Relaxed structures: CuIn2AsTe2

Films of CuIn2AsTe2 with (100) faces were cut to different thicknesses. Each has the bulk's composition, and bare surfaces. Indices refer to the conventional cell of the ordered crystal (I-4m2). The in-plane lattice was held at the bulk's, and all atoms relaxed.

The (100) surface of CuIn2AsTe2 (I-4m2), 4.4 Å film, relaxed in r2SCAN (VASP):
12
Lattice="18.57 0 0 0 4.3845 0 0 0 15.1799" pbc="T T F"
Te 16.908 0 5.383
As 4.727 0 6.681
In 15.778 2.192 6.651
Te 10.142 0 6.904
Cu 0.079 0 7.261
In 3.432 2.192 7.444
In 12.717 0 7.736
Cu 9.364 2.192 7.919
Te 0.857 2.192 8.276
In 6.493 0 8.529
As 14.012 2.192 8.499
Te 7.623 2.192 9.797

The (100) surface of CuIn2AsTe2 (I-4m2), 4.4 Å film, relaxed in PBEsol (VASP):
12
Lattice="18.4182 0 0 0 4.3604 0 0 0 15.1799" pbc="T T F"
Te 16.809 0 5.389
As 4.674 0 6.701
In 15.687 2.18 6.665
Te 10.026 0 6.859
Cu 0.059 0 7.3
In 3.396 2.18 7.504
In 12.605 0 7.676
Cu 9.268 2.18 7.88
Te 0.817 2.18 8.321
In 6.478 0 8.515
As 13.883 2.18 8.479
Te 7.6 2.18 9.791

The (100) surface of CuIn2AsTe2 (I-4m2), 6.5 Å film, relaxed in r2SCAN (VASP):
18
Lattice="18.57 0 0 0 4.3845 0 0 0 17.3597" pbc="T T F"
Te 10.757 0 6.245
As 4.693 0 6.277
Te 17.129 0 6.346
In 15.461 2.192 6.816
In 3.403 2.192 6.886
Cu 9.661 2.192 6.98
In 5.929 0 8.68
In 12.042 0 8.68
Cu 18.288 0 8.68
Te 1.169 2.192 8.68
Te 7.774 2.192 8.68
As 13.651 2.192 8.68
Cu 9.661 2.192 10.38
In 3.403 2.192 10.473
In 15.461 2.192 10.544
Te 17.129 0 11.014
As 4.693 0 11.082
Te 10.757 0 11.115

The (100) surface of CuIn2AsTe2 (I-4m2), 6.5 Å film, relaxed in PBEsol (VASP):
18
Lattice="18.4182 0 0 0 4.3604 0 0 0 17.3597" pbc="T T F"
Te 10.658 0 6.243
As 4.66 0 6.278
Te 17.013 0 6.362
In 3.38 2.18 6.934
In 15.354 2.18 6.852
Cu 9.594 2.18 6.998
In 5.865 0 8.68
In 11.912 0 8.68
Cu 18.121 0 8.68
Te 1.121 2.18 8.68
Te 7.725 2.18 8.68
As 13.515 2.18 8.68
In 3.38 2.18 10.426
Cu 9.594 2.18 10.361
In 15.354 2.18 10.508
Te 17.013 0 10.998
As 4.66 0 11.082
Te 10.658 0 11.117

The (100) surface of CuIn2AsTe2 (I-4m2), 8.7 Å film, relaxed in r2SCAN (VASP):
24
Lattice="18.57 0 0 0 4.3845 0 0 0 19.5395" pbc="T T F"
As 4.549 0 6.076
Te 10.854 0 6.247
Te 17.044 0 6.364
In 3.352 2.192 6.916
Cu 9.831 2.192 6.975
In 15.675 2.192 7.363
In 6.04 0 8.266
In 12.261 0 8.579
Te 7.823 2.192 8.559
Cu 18.335 0 8.662
Te 1.183 2.192 8.693
As 13.757 2.192 9.057
As 4.472 0 10.482
Te 10.468 0 10.847
Cu 9.05 2.192 10.877
Te 17.108 0 10.981
In 2.976 2.192 10.961
In 15.325 2.192 11.274
In 6.39 0 12.177
Cu 0.546 0 12.564
In 12.637 0 12.623
Te 7.759 2.192 13.175
Te 1.569 2.192 13.293
As 13.834 2.192 13.463

The (100) surface of CuIn2AsTe2 (I-4m2), 8.7 Å film, relaxed in PBEsol (VASP):
24
Lattice="18.4182 0 0 0 4.3604 0 0 0 19.5395" pbc="T T F"
As 4.5 0 6.077
Te 10.753 0 6.262
Te 16.924 0 6.365
In 3.316 2.18 6.959
Cu 9.765 2.18 7
In 15.593 2.18 7.426
In 5.999 0 8.254
In 12.16 0 8.592
Te 7.778 2.18 8.573
Cu 18.151 0 8.651
Te 1.137 2.18 8.711
As 13.644 2.18 9.087
As 4.435 0 10.453
Te 10.346 0 10.829
In 2.951 2.18 10.948
Cu 8.942 2.18 10.888
Te 16.987 0 10.967
In 15.208 2.18 11.285
In 6.384 0 12.114
Cu 0.556 0 12.539
In 12.525 0 12.581
Te 7.715 2.18 13.174
Te 1.544 2.18 13.278
As 13.709 2.18 13.462
